Relaxed structures from a DFT study of F on O's site in amorphous In-Zn oxide (In:Zn = 2:1)

They can include metastable forms and reference structures, such as a clean host or a free molecule. Learned potentials proposed many of the starting structures, and made any amorphous part.

A periodic cell (FIn48O95Zn24, charge +1), relaxed in r2SCAN:
168
Lattice="13.0018 0 0 0 13.0018 0 0 0 13.0018" pbc="T T T"
O 4.388 11.337 0.03
O 6.788 5.298 0.12
O 6.799 12.947 0.055
O 3.938 3.931 0.153
In 8.849 4.79 0.257
O 4.606 7.444 0.329
Zn 2.454 2.936 0.708
Zn 12.485 3.929 0.668
O 7.746 2.925 0.936
In 5.741 3.556 1.147
O 2.221 6.162 1.05
Zn 0.305 6.672 1.26
O 9.749 12.157 1.316
F 4.525 1.579 1.443
Zn 6.016 6.552 1.357
In 2.895 8.255 1.443
O 10.957 3.126 1.62
Zn 10.035 10.249 1.697
O 12.095 10.552 1.7
O 0.067 0.757 1.791
In 10.773 1.088 1.766
In 7.743 12.453 1.9
O 4.689 9.561 1.96
Zn 4.533 11.464 2.126
O 12.844 5.103 2.175
O 9.346 5.194 2.236
O 4.982 5.109 2.521
O 0.951 8.104 2.525
O 7.032 7.566 2.585
O 3.002 12.457 2.643
O 8.754 1.162 2.749
O 2.29 3.076 2.659
O 10.297 8.599 2.665
In 2.891 5.237 2.787
Zn 12.581 12.162 2.861
In 8.418 3.279 3.019
O 5.985 12.423 3.053
O 6.331 2.988 3.243
O 3.529 7.351 3.235
In 12.257 9.1 3.218
Zn 0.477 1.972 3.256
In 11.193 4.54 3.29
In 3.294 1.378 3.415
In 8.946 7 3.392
In 5.36 8.342 3.602
O 8.493 11.245 3.651
O 11.334 0.463 3.786
Zn 6.111 1.285 4.06
O 0.294 10.859 4.067
In 5.876 4.767 4.429
O 7.891 5.038 4.41
In 2.249 11.675 4.425
In 9.381 12.99 4.438
O 1.525 0.795 4.523
O 9.911 3.21 4.506
O 12.681 3.282 4.465
In 1.895 7.898 4.51
O 2.958 9.734 4.517
O 10.563 6.021 4.698
O 2.314 5.667 4.795
O 4.48 1.698 5.022
In 6.531 11.489 4.998
O 8.73 8.245 5.051
O 12.822 8.335 5.118
O 5.583 6.847 5.178
Zn 9.299 10.03 5.222
O 7.371 0.516 5.262
O 5.839 9.467 5.326
In 0.885 4.487 5.673
O 4.452 11.892 5.678
In 11.344 2.25 5.781
O 10.949 10.917 5.9
In 9.226 4.685 6.012
Zn 11.415 7.18 5.989
In 12.951 10.308 6.119
O 9.872 0.87 6.266
O 5.083 4.448 6.323
In 7.145 7.856 6.271
In 3.958 9.927 6.349
O 8.051 11.043 6.352
In 4.011 6.251 6.499
O 2.793 7.979 6.519
O 1.548 11.677 6.487
Zn 4.461 0.609 6.631
In 1.401 0.801 6.635
O 1.686 2.925 6.657
O 0.014 6.005 6.799
O 10.955 3.921 7.034
O 8 6.047 7.146
In 7.93 1.092 7.201
O 12.386 0.962 7.269
In 10.828 12.352 7.409
O 8.049 3.218 7.464
O 10.601 7.622 7.653
O 0.284 9.213 7.831
O 5.989 0.463 7.901
In 1.235 7.367 7.897
O 3.003 1.042 8.03
In 6.404 4.748 7.961
O 2.666 5.513 8.046
O 7.714 8.73 8.104
Zn 8.024 10.79 8.212
O 5.267 6.885 8.284
O 4.632 10.172 8.301
In 2.751 3.361 8.372
O 8.97 12.576 8.393
In 12.024 5.074 8.457
O 4.9 3.494 8.941
In 8.894 6.983 8.914
In 11.594 8.877 9.037
O 11.511 11.141 8.957
Zn 5.441 11.838 8.994
Zn 12.507 1.913 9.069
O 0.389 3.647 9.188
In 9.023 3.588 9.499
O 2.417 8.086 9.533
In 6.113 8.772 9.46
In 5.774 1.748 9.589
O 10.262 5.327 9.557
O 12.747 6.818 9.626
O 10.669 2.106 9.726
O 7.536 5.073 9.694
In 3.699 6.424 9.687
Zn 3.282 9.816 9.704
O 6.929 10.867 9.847
Zn 9.474 0.59 9.9
O 7.807 1.827 9.934
In 2.611 0.63 10.118
In 0.184 11.457 10.097
O 0.466 0.593 10.219
O 2.305 11.379 10.241
O 10.146 8.1 10.341
O 4.697 0.084 10.364
O 2.716 2.789 10.422
O 7.418 7.647 10.709
O 12.894 9.437 10.729
O 4.645 9.05 10.905
Zn 1.018 4.061 11.04
O 4.825 5.497 11.083
Zn 4.334 3.605 11.188
O 2.095 5.794 11.179
Zn 6.702 5.908 11.247
In 1.106 7.676 11.17
In 11.185 6.346 11.294
O 8.891 12.858 11.534
Zn 11.033 2.704 11.628
Zn 7.472 11.521 11.62
O 9.194 3.378 11.736
O 5.697 2.227 11.819
O 12.016 4.45 11.818
In 8.881 8.556 11.99
In 7.829 1.731 12.164
O 0.276 11.658 12.305
O 2.599 0.413 12.361
In 2.394 11.214 12.406
In 4.78 0.391 12.545
Zn 10.371 12.084 12.464
O 11.276 0.953 12.581
Zn 3.548 5.853 12.625
O 9.558 6.631 12.588
O 10.329 10.068 12.598
In 0.402 0.765 12.652
O 0.861 2.84 12.735
O 12.559 7.477 12.664
O 1.871 9.208 12.83
In 5.395 9.362 12.839
In 12.437 9.676 12.816
O 7.408 9.911 12.755

A periodic cell (FIn48O95Zn24, charge +1), relaxed in HSE06:
168
Lattice="13.0018 0 0 0 13.0018 0 0 0 13.0018" pbc="T T T"
O 4.363 11.353 0.048
O 6.79 5.307 0.095
O 6.792 12.948 0.056
O 3.966 3.945 0.158
In 8.822 4.811 0.25
O 4.623 7.477 0.327
Zn 12.488 3.903 0.71
Zn 2.429 3.047 0.771
O 7.704 2.933 0.938
O 2.262 6.176 1.078
In 5.728 3.568 1.193
Zn 6.054 6.578 1.328
Zn 0.343 6.666 1.269
O 9.73 12.109 1.286
F 4.547 1.571 1.436
In 2.914 8.268 1.445
Zn 10.041 10.191 1.642
O 12.098 10.44 1.647
In 10.76 1.03 1.676
O 11.035 3.045 1.717
O 0.081 0.674 1.754
In 7.744 12.461 1.897
O 4.685 9.586 1.968
O 9.36 5.144 2.223
O 12.79 5.13 2.181
Zn 4.496 11.498 2.157
O 5.055 5.161 2.528
O 0.987 8.101 2.537
O 7.073 7.59 2.562
O 8.787 1.168 2.695
O 2.444 3.228 2.687
O 10.309 8.569 2.662
Zn 12.594 12.03 2.7
O 2.988 12.5 2.733
In 2.977 5.299 2.815
In 8.433 3.27 3.011
O 6.004 12.413 3.047
In 12.265 9.04 3.205
O 6.363 3.013 3.284
In 11.196 4.507 3.319
O 3.563 7.398 3.251
In 3.146 1.454 3.448
In 8.962 6.991 3.39
Zn 0.037 1.632 3.493
In 5.412 8.351 3.574
O 11.364 0.397 3.671
O 8.522 11.301 3.663
Zn 6.043 1.287 4.048
O 0.265 10.826 4.037
In 9.401 0.049 4.4
In 5.917 4.81 4.43
O 7.911 5.113 4.384
In 1.918 7.911 4.52
In 2.188 11.689 4.459
O 1.453 0.805 4.579
O 9.871 3.216 4.558
O 12.618 3.248 4.575
O 2.907 9.769 4.578
O 10.568 6.006 4.697
O 2.324 5.696 4.794
O 4.417 1.663 5.002
O 8.747 8.257 5.038
In 6.542 11.524 4.993
O 12.834 8.312 5.103
O 7.38 0.556 5.223
O 5.608 6.88 5.185
Zn 9.283 10.066 5.202
O 5.866 9.486 5.277
In 0.942 4.466 5.637
O 4.49 11.879 5.714
O 10.95 10.911 5.926
In 11.262 2.381 5.98
In 9.189 4.75 5.998
Zn 11.458 7.142 5.994
In 12.929 10.282 6.099
O 9.895 0.862 6.232
O 5.115 4.481 6.305
In 7.176 7.875 6.257
In 4.017 9.914 6.324
O 8.034 11.063 6.348
In 4.057 6.275 6.521
O 2.822 7.968 6.52
O 1.446 11.714 6.484
Zn 4.451 0.606 6.631
In 1.354 0.819 6.683
O 1.685 2.932 6.692
O 0.045 5.951 6.803
O 10.824 4.016 7.147
In 7.924 1.088 7.16
O 7.983 6.06 7.158
O 12.35 1.014 7.317
In 10.84 12.355 7.405
O 8.034 3.196 7.463
O 10.634 7.553 7.671
O 0.272 9.155 7.783
O 6.002 0.468 7.894
In 1.26 7.343 7.877
O 2.982 1.025 8.027
In 6.414 4.718 7.957
O 2.697 5.502 8.042
O 7.72 8.73 8.091
Zn 8.033 10.802 8.202
O 5.264 6.888 8.305
O 4.645 10.154 8.281
In 2.787 3.358 8.368
O 8.99 12.609 8.365
In 12.011 5.126 8.49
O 4.911 3.461 8.906
In 8.905 6.981 8.916
O 11.547 11.129 8.929
In 11.62 8.846 9.029
Zn 5.44 11.832 8.982
Zn 12.505 1.93 9.136
O 0.339 3.678 9.221
In 9.03 3.595 9.496
O 2.423 8.063 9.525
In 6.126 8.776 9.45
In 5.782 1.734 9.584
O 10.255 5.342 9.619
O 12.762 6.825 9.633
O 10.647 2.123 9.738
O 7.534 5.044 9.676
In 3.698 6.41 9.681
Zn 3.292 9.796 9.676
O 6.941 10.872 9.827
Zn 9.431 0.614 9.896
O 7.798 1.855 9.96
In 2.619 0.625 10.112
In 0.191 11.458 10.087
O 0.481 0.584 10.223
O 2.301 11.362 10.214
O 10.164 8.101 10.335
O 4.694 0.076 10.352
O 2.718 2.786 10.396
O 7.441 7.628 10.658
O 12.92 9.429 10.701
O 4.677 9.091 10.897
Zn 1.011 4.071 11.053
O 4.819 5.486 11.062
Zn 4.325 3.592 11.206
O 2.106 5.801 11.195
Zn 6.695 5.898 11.213
In 1.118 7.666 11.159
In 11.184 6.345 11.329
O 8.876 12.873 11.534
Zn 11.016 2.721 11.634
Zn 7.463 11.525 11.613
O 5.676 2.198 11.785
O 9.179 3.379 11.768
O 12.004 4.454 11.868
In 8.87 8.545 11.953
In 7.794 1.749 12.167
O 2.596 0.377 12.325
O 0.278 11.642 12.284
In 2.396 11.194 12.362
Zn 10.348 12.06 12.428
In 4.769 0.394 12.545
In 0.43 0.76 12.645
O 11.297 0.942 12.553
Zn 3.575 5.868 12.628
O 9.551 6.648 12.596
O 10.328 10.044 12.557
O 12.583 7.471 12.654
O 7.397 9.887 12.713
O 0.88 2.835 12.752
O 1.902 9.198 12.815
In 5.379 9.399 12.841
In 12.434 9.651 12.755
